Relaxed structures from a DFT study of these cases:
- RuO4 adsorbed on a full inhibitor layer of CF3COOH (bound by CF3COOH → C2O2F3* + ½ H2; 5.6 per nm²) on bare TiN(100)
- the reaction RuO4 → RuO3* + O* at a full inhibitor layer of CF3COOH (bound by CF3COOH → C2O2F3* + ½ H2; 5.6 per nm²) on bare TiN(100)
- RuO4 adsorbed on a full inhibitor layer of CF3COOH (bound by CF3COOH → C2O2F3* + ½ H2; 5.6 per nm²), less one molecule per cell, on bare TiN(100)
- the reaction RuO4 → RuO3* + O* at a full inhibitor layer of CF3COOH (bound by CF3COOH → C2O2F3* + ½ H2; 5.6 per nm²), less one molecule per cell, on bare TiN(100)

They can include metastable forms and reference structures, such as a clean host or a free molecule. Learned potentials proposed many of the starting structures, and made any amorphous part.

A slab (C20F30N80O24RuTi80), relaxed in r2SCAN+rVV10 with the first 80 atoms held:
235
Lattice="13.3585 0 0 0 13.3585 0 0 0 27.5" pbc="T T F"
N 0 0 6
N 6.679 0 6
Ti 4.676 0.668 6
Ti 11.355 0.668 6
N 2.672 1.336 6
N 9.351 1.336 6
Ti 0.668 2.004 6
Ti 7.347 2.004 6
N 5.343 2.672 6
N 12.023 2.672 6
Ti 3.34 3.34 6
Ti 10.019 3.34 6
N 1.336 4.008 6
N 8.015 4.008 6
Ti 6.011 4.676 6
Ti 12.691 4.676 6
N 4.008 5.343 6
N 10.687 5.343 6
Ti 2.004 6.011 6
Ti 8.683 6.011 6
N 0 6.679 6
N 6.679 6.679 6
Ti 4.676 7.347 6
Ti 11.355 7.347 6
N 2.672 8.015 6
N 9.351 8.015 6
Ti 0.668 8.683 6
Ti 7.347 8.683 6
N 5.343 9.351 6
N 12.023 9.351 6
Ti 3.34 10.019 6
Ti 10.019 10.019 6
N 1.336 10.687 6
N 8.015 10.687 6
Ti 6.011 11.355 6
Ti 12.691 11.355 6
N 4.008 12.023 6
N 10.687 12.023 6
Ti 2.004 12.691 6
Ti 8.683 12.691 6
Ti 0 0 8.112
Ti 6.679 0 8.112
N 4.676 0.668 8.112
N 11.355 0.668 8.112
Ti 2.672 1.336 8.112
Ti 9.351 1.336 8.112
N 0.668 2.004 8.112
N 7.347 2.004 8.112
Ti 5.343 2.672 8.112
Ti 12.023 2.672 8.112
N 3.34 3.34 8.112
N 10.019 3.34 8.112
Ti 1.336 4.008 8.112
Ti 8.015 4.008 8.112
N 6.011 4.676 8.112
N 12.691 4.676 8.112
Ti 4.008 5.343 8.112
Ti 10.687 5.343 8.112
N 2.004 6.011 8.112
N 8.683 6.011 8.112
Ti 0 6.679 8.112
Ti 6.679 6.679 8.112
N 4.676 7.347 8.112
N 11.355 7.347 8.112
Ti 2.672 8.015 8.112
Ti 9.351 8.015 8.112
N 0.668 8.683 8.112
N 7.347 8.683 8.112
Ti 5.343 9.351 8.112
Ti 12.023 9.351 8.112
N 3.34 10.019 8.112
N 10.019 10.019 8.112
Ti 1.336 10.687 8.112
Ti 8.015 10.687 8.112
N 6.011 11.355 8.112
N 12.691 11.355 8.112
Ti 4.008 12.023 8.112
Ti 10.687 12.023 8.112
N 2.004 12.691 8.112
N 8.683 12.691 8.112
Ti 4.68 0.674 10.232
Ti 11.355 0.67 10.218
N 9.349 1.34 10.248
Ti 0.676 2.008 10.233
Ti 7.338 2.006 10.23
Ti 3.335 3.334 10.232
Ti 10.024 3.346 10.232
Ti 6.02 4.673 10.23
Ti 12.683 4.672 10.233
N 4.009 5.339 10.248
Ti 2.003 6.009 10.218
Ti 8.679 6.005 10.232
Ti 4.675 7.343 10.216
Ti 11.358 7.35 10.229
N 2.67 8.016 10.243
Ti 0.659 8.684 10.226
Ti 7.353 8.683 10.22
N 5.345 9.349 10.248
Ti 3.342 10.024 10.218
Ti 10.017 10.015 10.218
N 8.014 10.689 10.248
Ti 6.006 11.355 10.22
Ti 12.7 11.354 10.226
N 10.689 12.022 10.244
Ti 2 12.687 10.23
Ti 8.684 12.695 10.216
N 0.001 0.001 10.254
N 6.679 0 10.258
N 2.673 1.332 10.266
N 5.341 2.675 10.266
N 12.025 2.671 10.263
N 1.334 4.009 10.263
N 8.018 4.005 10.266
N 10.686 5.347 10.266
N -0.001 6.678 10.254
N 6.68 6.679 10.258
N 9.352 8.011 10.252
N 12.021 9.354 10.262
N 1.338 10.684 10.263
N 4.007 12.027 10.251
N 4.699 0.68 12.302
N 11.334 0.657 12.281
Ti 9.354 1.329 12.346
N 0.693 2.014 12.303
N 7.323 1.993 12.302
N 3.314 3.329 12.302
N 10.044 3.35 12.302
N 6.036 4.686 12.302
N 12.666 4.666 12.303
Ti 4.005 5.35 12.347
N 2.024 6.022 12.281
N 8.659 5.999 12.301
N 4.655 7.337 12.28
N 11.376 7.365 12.299
Ti 2.683 8.008 12.337
N 0.645 8.674 12.295
N 7.368 8.695 12.286
Ti 5.343 9.353 12.349
N 3.363 10.028 12.286
N 9.995 10.01 12.286
Ti 8.015 10.685 12.349
N 5.991 11.343 12.286
N 12.714 11.364 12.294
Ti 10.676 12.03 12.339
N 1.983 12.673 12.299
N 8.704 12.701 12.281
Ti 2.673 1.327 12.384
Ti 5.339 2.684 12.387
Ti 12.023 2.662 12.379
Ti 1.335 4.017 12.379
Ti 8.02 3.995 12.388
Ti 10.686 5.353 12.384
Ti 0.002 6.691 12.358
Ti 6.676 6.682 12.368
Ti 9.35 8.021 12.357
Ti 12.012 9.368 12.381
Ti 1.347 10.67 12.383
Ti 4.009 12.017 12.356
Ti -0.001 13.346 12.357
Ti 6.683 13.356 12.368
O 9.229 1.608 14.348
O 4.129 5.071 14.349
O 2.534 8.263 14.335
O 10.828 11.775 14.34
O 13.226 0.294 14.371
O 2.87 0.967 14.423
O 12.216 2.307 14.406
O 5.129 3.053 14.421
O 8.23 3.626 14.422
O 1.144 4.373 14.406
O 10.491 5.712 14.421
O 0.135 6.387 14.373
O 6.48 7.027 14.396
O 9.476 7.723 14.36
O 5.483 9.047 14.359
O 11.843 9.766 14.416
O 1.518 10.271 14.425
O 7.876 10.992 14.36
O 3.883 12.315 14.36
O 6.879 13.012 14.396
C 12.79 1.325 14.939
C 8.782 2.622 14.937
C 4.579 4.057 14.937
C 0.572 5.355 14.941
C 9.938 6.71 14.944
C 5.968 8.04 14.931
C 1.969 9.214 14.929
C 11.399 10.823 14.927
C 7.393 12.001 14.93
C 3.423 13.328 14.944
C 1.753 8.99 16.446
C 11.645 11.032 16.439
C 13.083 1.435 16.455
C 8.997 2.646 16.468
C 4.37 4.034 16.469
C 0.284 5.245 16.458
C 9.708 6.692 16.475
C 5.979 8.104 16.475
C 7.391 11.942 16.475
C 3.658 13.344 16.475
F 0.759 2.274 16.595
F 12.612 4.403 16.602
F 12.956 11.2 16.618
F 4.832 0.604 16.692
F 9.9 3.591 16.749
F 8.531 6.078 16.693
F 0.441 8.829 16.658
F 3.47 3.089 16.756
F 9.455 1.479 16.903
F 3.915 5.201 16.906
F 2.38 7.89 16.851
F 7.116 8.7 16.855
F 4.953 8.822 16.926
F 8.424 11.232 16.923
F 6.26 11.341 16.865
F 11.018 12.119 16.882
F 0.065 0.266 16.975
F 13.299 6.413 16.978
F 5.932 6.893 17.016
F 9.638 7.927 16.953
F 3.733 12.108 16.951
F 7.434 13.155 17.011
F 2.707 0.632 17.128
F 12.042 1.91 17.126
F 7.868 2.931 17.106
F 5.504 3.75 17.1
F 1.329 4.775 17.125
F 10.657 6.039 17.121
F 11.24 9.98 17.143
F 2.175 10.024 17.164
O 11.805 7.93 19.129
O 1.167 8.009 19.532
O 13.076 10.347 19.458
Ru 13.054 8.729 19.927
O 12.808 8.63 21.59

A slab (C20F30N80O24RuTi80), relaxed in r2SCAN+rVV10 with the first 80 atoms held:
235
Lattice="13.3585 0 0 0 13.3585 0 0 0 27.5" pbc="T T F"
N 0 0 6
N 6.679 0 6
Ti 4.676 0.668 6
Ti 11.355 0.668 6
N 2.672 1.336 6
N 9.351 1.336 6
Ti 0.668 2.004 6
Ti 7.347 2.004 6
N 5.343 2.672 6
N 12.023 2.672 6
Ti 3.34 3.34 6
Ti 10.019 3.34 6
N 1.336 4.008 6
N 8.015 4.008 6
Ti 6.011 4.676 6
Ti 12.691 4.676 6
N 4.008 5.343 6
N 10.687 5.343 6
Ti 2.004 6.011 6
Ti 8.683 6.011 6
N 0 6.679 6
N 6.679 6.679 6
Ti 4.676 7.347 6
Ti 11.355 7.347 6
N 2.672 8.015 6
N 9.351 8.015 6
Ti 0.668 8.683 6
Ti 7.347 8.683 6
N 5.343 9.351 6
N 12.023 9.351 6
Ti 3.34 10.019 6
Ti 10.019 10.019 6
N 1.336 10.687 6
N 8.015 10.687 6
Ti 6.011 11.355 6
Ti 12.691 11.355 6
N 4.008 12.023 6
N 10.687 12.023 6
Ti 2.004 12.691 6
Ti 8.683 12.691 6
Ti 0 0 8.112
Ti 6.679 0 8.112
N 4.676 0.668 8.112
N 11.355 0.668 8.112
Ti 2.672 1.336 8.112
Ti 9.351 1.336 8.112
N 0.668 2.004 8.112
N 7.347 2.004 8.112
Ti 5.343 2.672 8.112
Ti 12.023 2.672 8.112
N 3.34 3.34 8.112
N 10.019 3.34 8.112
Ti 1.336 4.008 8.112
Ti 8.015 4.008 8.112
N 6.011 4.676 8.112
N 12.691 4.676 8.112
Ti 4.008 5.343 8.112
Ti 10.687 5.343 8.112
N 2.004 6.011 8.112
N 8.683 6.011 8.112
Ti 0 6.679 8.112
Ti 6.679 6.679 8.112
N 4.676 7.347 8.112
N 11.355 7.347 8.112
Ti 2.672 8.015 8.112
Ti 9.351 8.015 8.112
N 0.668 8.683 8.112
N 7.347 8.683 8.112
Ti 5.343 9.351 8.112
Ti 12.023 9.351 8.112
N 3.34 10.019 8.112
N 10.019 10.019 8.112
Ti 1.336 10.687 8.112
Ti 8.015 10.687 8.112
N 6.011 11.355 8.112
N 12.691 11.355 8.112
Ti 4.008 12.023 8.112
Ti 10.687 12.023 8.112
N 2.004 12.691 8.112
N 8.683 12.691 8.112
Ti 4.678 0.673 10.231
Ti 11.355 0.671 10.22
Ti 0.675 2.007 10.234
Ti 7.34 2.006 10.229
Ti 3.335 3.334 10.232
Ti 10.023 3.345 10.232
Ti 6.018 4.674 10.229
Ti 12.684 4.672 10.234
Ti 2.003 6.008 10.22
Ti 8.68 6.006 10.231
Ti 4.675 7.342 10.217
Ti 11.358 7.35 10.229
N 2.67 8.016 10.245
Ti 0.66 8.684 10.226
Ti 7.352 8.683 10.22
N 5.345 9.349 10.248
Ti 3.34 10.022 10.219
Ti 10.018 10.016 10.218
N 8.014 10.689 10.248
Ti 6.007 11.355 10.219
Ti 12.698 11.354 10.226
N 10.688 12.022 10.245
Ti 2.001 12.688 10.229
Ti 8.683 12.696 10.217
N 0.001 0.001 10.255
N 6.679 0 10.258
N 2.673 1.332 10.267
N 9.349 1.341 10.251
N 5.341 2.674 10.265
N 12.025 2.671 10.264
N 1.334 4.008 10.264
N 8.018 4.005 10.265
N 4.009 5.339 10.251
N 10.686 5.347 10.267
N -0.001 6.678 10.255
N 6.68 6.679 10.258
N 9.352 8.012 10.251
N 12.021 9.354 10.263
N 1.338 10.684 10.264
N 4.006 12.026 10.251
N 4.699 0.679 12.301
N 11.334 0.658 12.284
N 0.692 2.013 12.305
N 7.323 1.992 12.301
N 3.315 3.328 12.304
N 10.044 3.352 12.304
N 6.036 4.687 12.302
N 12.666 4.667 12.305
N 2.025 6.021 12.284
N 8.66 6.001 12.301
N 4.656 7.336 12.284
N 11.375 7.365 12.3
Ti 2.683 8.008 12.341
N 0.645 8.674 12.296
N 7.367 8.695 12.287
N 3.363 10.027 12.287
N 9.995 10.011 12.286
N 5.991 11.343 12.287
N 12.714 11.364 12.295
Ti 10.675 12.031 12.341
N 1.983 12.673 12.3
N 8.703 12.702 12.284
Ti 2.673 1.325 12.387
Ti 9.35 1.333 12.354
Ti 5.341 2.68 12.385
Ti 12.024 2.662 12.383
Ti 1.335 4.018 12.383
Ti 8.018 3.999 12.385
Ti 4.008 5.346 12.355
Ti 10.685 5.354 12.388
Ti 0.001 6.691 12.361
Ti 6.675 6.684 12.371
Ti 9.35 8.021 12.358
Ti 5.344 9.353 12.352
Ti 12.011 9.368 12.384
Ti 1.347 10.669 12.386
Ti 8.014 10.685 12.351
Ti 4.008 12.017 12.357
Ti -0.001 13.347 12.36
Ti 6.683 13.354 12.371
O 2.534 8.263 14.338
O 10.826 11.776 14.341
O 13.226 0.292 14.373
O 2.868 0.961 14.426
O 9.223 1.626 14.361
O 12.219 2.307 14.409
O 5.14 3.034 14.411
O 8.219 3.643 14.412
O 1.14 4.372 14.409
O 4.137 5.052 14.362
O 10.492 5.718 14.423
O 0.134 6.387 14.375
O 6.482 7.029 14.398
O 9.476 7.727 14.36
O 5.483 9.049 14.36
O 11.841 9.767 14.418
O 1.518 10.27 14.427
O 7.876 10.99 14.36
O 3.884 12.31 14.36
O 6.877 13.01 14.398
C 12.789 1.323 14.943
C 8.776 2.648 14.938
C 4.583 4.029 14.938
C 0.572 5.356 14.944
C 9.939 6.716 14.946
C 5.968 8.041 14.932
C 1.968 9.214 14.932
C 11.396 10.824 14.928
C 7.393 11.998 14.932
C 3.421 13.321 14.946
C 1.75 8.991 16.449
C 11.643 11.034 16.44
C 13.073 1.428 16.461
C 9.013 2.715 16.463
C 4.35 3.96 16.464
C 0.291 5.25 16.463
C 9.714 6.703 16.478
C 5.973 8.103 16.477
C 7.395 11.94 16.476
C 3.65 13.331 16.478
F 0.744 2.27 16.612
F 12.623 4.405 16.616
F 12.955 11.198 16.618
F 4.814 0.606 16.703
F 3.377 3.069 16.685
F 9.985 3.607 16.684
F 8.545 6.075 16.701
F 0.437 8.831 16.657
F 9.396 1.54 16.944
F 3.969 5.135 16.949
F 2.375 7.89 16.855
F 7.109 8.698 16.863
F 4.946 8.822 16.924
F 8.43 11.231 16.921
F 6.266 11.336 16.869
F 3.741 12.093 16.947
F 11.02 12.124 16.882
F 0.056 0.258 16.977
F 13.306 6.419 16.981
F 5.923 6.892 17.015
F 9.628 7.94 16.95
F 7.436 13.152 17.012
F 2.687 0.6 17.132
F 12.024 1.894 17.126
F 7.92 3.111 17.105
F 5.444 3.562 17.103
F 1.343 4.787 17.126
F 10.672 6.066 17.125
F 11.235 9.984 17.146
F 2.171 10.026 17.166
O 11.859 7.949 19.132
O 13.026 10.416 19.486
O 1.213 8.139 19.553
Ru 13.069 8.794 19.943
O 12.818 8.673 21.603

A slab (C20F30N80O24RuTi80), relaxed in r2SCAN+rVV10 with the first 80 atoms held:
235
Lattice="13.3585 0 0 0 13.3585 0 0 0 27.5" pbc="T T F"
N 0 0 6
N 6.679 0 6
Ti 4.676 0.668 6
Ti 11.355 0.668 6
N 2.672 1.336 6
N 9.351 1.336 6
Ti 0.668 2.004 6
Ti 7.347 2.004 6
N 5.343 2.672 6
N 12.023 2.672 6
Ti 3.34 3.34 6
Ti 10.019 3.34 6
N 1.336 4.008 6
N 8.015 4.008 6
Ti 6.011 4.676 6
Ti 12.691 4.676 6
N 4.008 5.343 6
N 10.687 5.343 6
Ti 2.004 6.011 6
Ti 8.683 6.011 6
N 0 6.679 6
N 6.679 6.679 6
Ti 4.676 7.347 6
Ti 11.355 7.347 6
N 2.672 8.015 6
N 9.351 8.015 6
Ti 0.668 8.683 6
Ti 7.347 8.683 6
N 5.343 9.351 6
N 12.023 9.351 6
Ti 3.34 10.019 6
Ti 10.019 10.019 6
N 1.336 10.687 6
N 8.015 10.687 6
Ti 6.011 11.355 6
Ti 12.691 11.355 6
N 4.008 12.023 6
N 10.687 12.023 6
Ti 2.004 12.691 6
Ti 8.683 12.691 6
Ti 0 0 8.112
Ti 6.679 0 8.112
N 4.676 0.668 8.112
N 11.355 0.668 8.112
Ti 2.672 1.336 8.112
Ti 9.351 1.336 8.112
N 0.668 2.004 8.112
N 7.347 2.004 8.112
Ti 5.343 2.672 8.112
Ti 12.023 2.672 8.112
N 3.34 3.34 8.112
N 10.019 3.34 8.112
Ti 1.336 4.008 8.112
Ti 8.015 4.008 8.112
N 6.011 4.676 8.112
N 12.691 4.676 8.112
Ti 4.008 5.343 8.112
Ti 10.687 5.343 8.112
N 2.004 6.011 8.112
N 8.683 6.011 8.112
Ti 0 6.679 8.112
Ti 6.679 6.679 8.112
N 4.676 7.347 8.112
N 11.355 7.347 8.112
Ti 2.672 8.015 8.112
Ti 9.351 8.015 8.112
N 0.668 8.683 8.112
N 7.347 8.683 8.112
Ti 5.343 9.351 8.112
Ti 12.023 9.351 8.112
N 3.34 10.019 8.112
N 10.019 10.019 8.112
Ti 1.336 10.687 8.112
Ti 8.015 10.687 8.112
N 6.011 11.355 8.112
N 12.691 11.355 8.112
Ti 4.008 12.023 8.112
Ti 10.687 12.023 8.112
N 2.004 12.691 8.112
N 8.683 12.691 8.112
Ti 4.681 0.666 10.211
Ti 11.356 0.661 10.234
Ti 0.673 2.007 10.214
Ti 7.352 1.996 10.215
N 5.346 2.674 10.242
N 12.022 2.668 10.244
Ti 3.336 3.339 10.217
Ti 10.016 3.337 10.215
Ti 6.021 4.676 10.213
Ti 12.681 4.682 10.218
Ti 2.017 6.018 10.22
Ti 8.707 6.048 10.242
Ti 4.674 7.345 10.218
N 9.359 8.02 10.247
Ti 7.385 8.696 10.232
N 5.344 9.348 10.244
N 12.012 9.353 10.208
Ti 3.333 10.018 10.209
N 8.01 10.69 10.247
Ti 6.035 11.342 10.235
Ti 1.985 12.688 10.229
Ti 8.678 12.664 10.246
N 6.683 13.353 10.241
N 2.674 1.329 10.252
N 9.351 1.326 10.267
N 1.336 4.011 10.25
N 8.022 4.017 10.251
N 4.012 5.341 10.256
N 10.689 5.35 10.256
N 6.684 6.682 10.25
N 13.355 6.68 10.266
Ti 11.34 7.394 10.297
N 2.662 8.018 10.264
Ti 0.626 8.691 10.263
Ti 10.017 9.992 10.299
N 1.329 10.686 10.283
Ti 12.669 11.319 10.272
N 4.013 12.022 10.254
N 10.684 12.015 10.282
N 13.351 13.351 10.278
N 7.305 8.66 12.191
N 9.934 10.101 12.227
Ti 6.686 0.012 12.341
N 4.694 0.684 12.256
N 11.332 0.651 12.309
N 0.698 2.027 12.264
N 7.327 2.009 12.267
Ti 5.344 2.67 12.339
Ti 12.017 2.673 12.341
N 3.325 3.327 12.284
N 10.033 3.338 12.279
Ti 8.007 4.004 12.347
N 6.042 4.689 12.275
N 12.684 4.66 12.276
N 2.038 6.02 12.287
N 8.683 6.04 12.31
N 4.646 7.332 12.279
N 11.395 7.261 12.291
N 0.678 8.655 12.283
Ti 5.319 9.346 12.345
N 3.38 10.023 12.25
N 6.022 11.335 12.323
N 12.706 11.384 12.348
N 1.989 12.686 12.305
N 8.675 12.684 12.34
Ti 13.357 0.024 12.412
Ti 2.69 1.325 12.363
Ti 9.347 1.36 12.387
Ti 1.346 3.991 12.358
Ti 4.016 5.337 12.37
Ti 10.685 5.326 12.397
Ti 0.005 6.643 12.373
Ti 6.687 6.682 12.354
Ti 2.679 8.014 12.397
Ti 1.373 10.719 12.405
Ti 4.023 12.034 12.351
Ti 10.644 12.014 12.373
Ti 7.992 10.635 12.769
Ti 9.383 8.07 12.938
Ti 12.174 9.389 13.161
O 8.413 9.314 14.146
O 10.7 8.652 14.231
O 12.229 2.459 14.319
O 5.248 2.973 14.336
O 6.454 7.019 14.337
O 6.632 0.101 14.402
O 0.031 0.536 14.414
O 2.914 1.006 14.377
O 9.122 1.742 14.377
O 8.18 3.78 14.368
O 1.259 4.322 14.37
O 4.253 4.991 14.407
O 10.718 5.368 14.42
O 0.254 6.334 14.399
O 2.519 8.389 14.377
O 5.487 9.049 14.358
O 1.899 10.548 14.379
O 3.94 12.364 14.355
O 10.582 11.383 14.545
O 12.952 9.663 14.558
O 7.654 11.483 14.655
O 9.141 6.909 14.828
C 12.911 1.587 14.91
C 8.732 2.798 14.921
C 4.848 4.012 14.918
C 0.87 5.38 14.93
C 5.985 8.033 14.905
C 2.155 9.461 14.937
C 3.415 13.352 14.922
C 7.13 12.535 15.08
C 10.057 6.149 15.168
O 10.941 0.07 15.354
Ru 9.66 9.666 15.544
C 11.013 12.234 15.453
C 13.292 1.949 16.369
F 1.263 2.048 16.426
C 8.992 2.902 16.444
C 5.248 4.112 16.41
C 1.311 5.583 16.402
F 2.368 6.406 16.373
F 6.31 4.926 16.479
C 5.989 7.987 16.451
C 2.021 9.408 16.48
C 3.349 13.295 16.467
C 10.548 6.277 16.634
F 13.032 11.891 16.588
C 7.176 12.656 16.621
F 10.241 2.534 16.715
F 12.772 3.127 16.703
F 11.385 7.334 16.662
C 11.736 11.649 16.695
F 0.959 8.677 16.816
F 11.595 10.3 16.815
F 2.093 13.074 16.849
F 5.609 2.926 16.886
F 8.805 4.15 16.865
F 4.999 7.185 16.855
F 7.138 7.498 16.901
F 4.111 12.308 16.934
F 3.758 1.088 16.996
F 1.691 4.452 16.974
F 11.219 5.206 17.039
F 3.11 8.86 17.019
F 5.803 9.195 16.967
F 1.877 10.618 16.994
F 8.463 12.84 16.98
F 6.446 0.306 17.065
F 8.165 2.111 17.118
F 0.355 6.132 17.136
O 9.189 9.423 17.089
F 4.278 4.6 17.167
F 6.758 11.533 17.192
F 12.891 1.048 17.257
F 9.557 6.523 17.479
F 11.268 12.197 17.808

A slab (C18F27N80O22RuTi80), relaxed in r2SCAN+rVV10 with the first 80 atoms held:
228
Lattice="13.3585 0 0 0 13.3585 0 0 0 25" pbc="T T F"
N 0 0 6
N 6.679 0 6
Ti 4.676 0.668 6
Ti 11.355 0.668 6
N 2.672 1.336 6
N 9.351 1.336 6
Ti 0.668 2.004 6
Ti 7.347 2.004 6
N 5.343 2.672 6
N 12.023 2.672 6
Ti 3.34 3.34 6
Ti 10.019 3.34 6
N 1.336 4.008 6
N 8.015 4.008 6
Ti 6.011 4.676 6
Ti 12.691 4.676 6
N 4.008 5.343 6
N 10.687 5.343 6
Ti 2.004 6.011 6
Ti 8.683 6.011 6
N 0 6.679 6
N 6.679 6.679 6
Ti 4.676 7.347 6
Ti 11.355 7.347 6
N 2.672 8.015 6
N 9.351 8.015 6
Ti 0.668 8.683 6
Ti 7.347 8.683 6
N 5.343 9.351 6
N 12.023 9.351 6
Ti 3.34 10.019 6
Ti 10.019 10.019 6
N 1.336 10.687 6
N 8.015 10.687 6
Ti 6.011 11.355 6
Ti 12.691 11.355 6
N 4.008 12.023 6
N 10.687 12.023 6
Ti 2.004 12.691 6
Ti 8.683 12.691 6
Ti 0 0 8.112
Ti 6.679 0 8.112
N 4.676 0.668 8.112
N 11.355 0.668 8.112
Ti 2.672 1.336 8.112
Ti 9.351 1.336 8.112
N 0.668 2.004 8.112
N 7.347 2.004 8.112
Ti 5.343 2.672 8.112
Ti 12.023 2.672 8.112
N 3.34 3.34 8.112
N 10.019 3.34 8.112
Ti 1.336 4.008 8.112
Ti 8.015 4.008 8.112
N 6.011 4.676 8.112
N 12.691 4.676 8.112
Ti 4.008 5.343 8.112
Ti 10.687 5.343 8.112
N 2.004 6.011 8.112
N 8.683 6.011 8.112
Ti 0 6.679 8.112
Ti 6.679 6.679 8.112
N 4.676 7.347 8.112
N 11.355 7.347 8.112
Ti 2.672 8.015 8.112
Ti 9.351 8.015 8.112
N 0.668 8.683 8.112
N 7.347 8.683 8.112
Ti 5.343 9.351 8.112
Ti 12.023 9.351 8.112
N 3.34 10.019 8.112
N 10.019 10.019 8.112
Ti 1.336 10.687 8.112
Ti 8.015 10.687 8.112
N 6.011 11.355 8.112
N 12.691 11.355 8.112
Ti 4.008 12.023 8.112
Ti 10.687 12.023 8.112
N 2.004 12.691 8.112
N 8.683 12.691 8.112
Ti 4.681 0.67 10.225
Ti 11.352 0.67 10.218
Ti 0.674 2.021 10.227
Ti 7.346 2.002 10.219
Ti 3.322 3.343 10.225
Ti 10.03 3.346 10.231
Ti 6.018 4.671 10.216
Ti 12.703 4.682 10.242
Ti 1.986 6.004 10.232
Ti 8.683 6.011 10.219
N 6.678 6.68 10.243
Ti 4.667 7.345 10.223
Ti 11.373 7.345 10.232
Ti 0.661 8.67 10.23
Ti 7.346 8.687 10.22
Ti 3.345 10.021 10.227
Ti 10.014 10.015 10.22
Ti 6.006 11.348 10.227
Ti 12.698 11.351 10.218
N 10.687 12.023 10.24
Ti 2.001 12.687 10.22
Ti 8.682 12.697 10.218
N 0.001 0.005 10.251
N 2.674 1.332 10.256
N 9.351 1.342 10.255
N 5.338 2.673 10.258
N 12.026 2.674 10.269
N 1.334 4.011 10.257
N 8.02 4.005 10.252
N 4.005 5.342 10.257
N 10.691 5.346 10.269
N 0 6.677 10.259
N 2.669 8.014 10.261
N 9.356 8.013 10.255
N 5.344 9.346 10.264
N 12.02 9.355 10.264
N 1.338 10.68 10.26
N 8.013 10.69 10.252
N 4.007 12.023 10.255
N 6.678 13.356 10.253
N 4.699 0.677 12.294
N 11.333 0.662 12.284
N 0.693 2.006 12.284
N 7.322 1.992 12.289
N 3.321 3.323 12.282
N 10.047 3.354 12.306
N 6.034 4.68 12.282
N 12.663 4.662 12.296
N 2.032 6.023 12.287
N 8.664 6.001 12.286
Ti 6.681 6.666 12.337
N 4.651 7.333 12.294
N 11.372 7.37 12.289
N 0.643 8.683 12.286
N 7.37 8.693 12.29
N 3.365 10.027 12.3
N 9.993 10.014 12.288
N 5.99 11.339 12.297
N 12.711 11.368 12.288
Ti 10.674 12.038 12.332
N 1.984 12.674 12.289
N 8.701 12.706 12.285
Ti -0.001 13.34 12.348
Ti 2.674 1.325 12.36
Ti 9.345 1.342 12.366
Ti 5.349 2.671 12.367
Ti 12.026 2.654 12.39
Ti 8.012 4.005 12.357
Ti 4.012 5.343 12.362
Ti 10.677 5.35 12.387
Ti 2.679 8.021 12.371
Ti 9.339 8.022 12.36
Ti 5.353 9.334 12.386
Ti 12.008 9.379 12.381
Ti 1.342 10.687 12.373
Ti 8.014 10.692 12.36
Ti 4.009 12.016 12.363
Ti 6.682 13.357 12.362
Ti 1.343 3.998 12.583
Ti 13.354 6.699 12.577
O 0.103 6.527 14.348
O 6.567 6.934 14.335
O 10.808 11.796 14.326
O 13.246 0.266 14.351
O 2.854 1.002 14.391
O 9.193 1.683 14.389
O 12.242 2.279 14.42
O 5.181 3.004 14.384
O 8.18 3.697 14.369
O 1.253 4.175 14.355
O 4.204 5.032 14.368
O 10.519 5.734 14.414
O 9.52 7.75 14.368
O 2.517 8.349 14.378
O 5.579 8.956 14.431
O 11.831 9.793 14.433
O 1.484 10.35 14.392
O 7.872 11.024 14.379
O 3.865 12.345 14.38
O 6.856 13.035 14.379
C 3.41 0.018 14.935
C 12.806 1.287 14.938
C 8.759 2.732 14.926
C 4.693 4.024 14.93
C 10.085 6.785 14.943
C 6.137 7.95 14.934
C 1.971 9.329 14.939
C 11.352 10.839 14.931
C 7.372 12.034 14.932
Ru 0.687 5.361 15.706
C 9.098 2.927 16.419
F 10.329 3.445 16.447
C 3.658 0.116 16.458
C 13.044 1.317 16.471
C 4.637 4.022 16.475
O 12.709 4.742 16.505
O 2.04 5.985 16.473
C 10.335 6.977 16.461
C 6.389 7.96 16.461
C 1.832 9.234 16.477
C 11.459 11.028 16.465
C 7.343 12.023 16.477
F 4.873 0.665 16.621
F 11.599 7.414 16.608
F 0.673 8.606 16.745
F 0.556 2.295 16.752
F 3.458 3.497 16.846
F 6.997 6.839 16.846
F 7.175 8.996 16.758
F 12.737 10.96 16.83
F 10.981 12.219 16.824
F 0.199 0.164 16.888
F 6.189 11.467 16.87
F 5.61 3.281 16.992
F 8.261 3.775 17.007
F 4.729 5.254 16.959
F 9.516 7.888 16.965
F 2.821 8.537 17.011
F 1.812 10.436 17.037
F 8.353 11.314 16.97
F 3.65 12.279 17.031
F 7.407 13.253 16.968
F 2.768 0.888 17.062
F 11.918 1.543 17.135
F 9.104 1.784 17.091
F 10.189 5.856 17.146
F 5.253 8.085 17.137
F 10.783 10.082 17.11
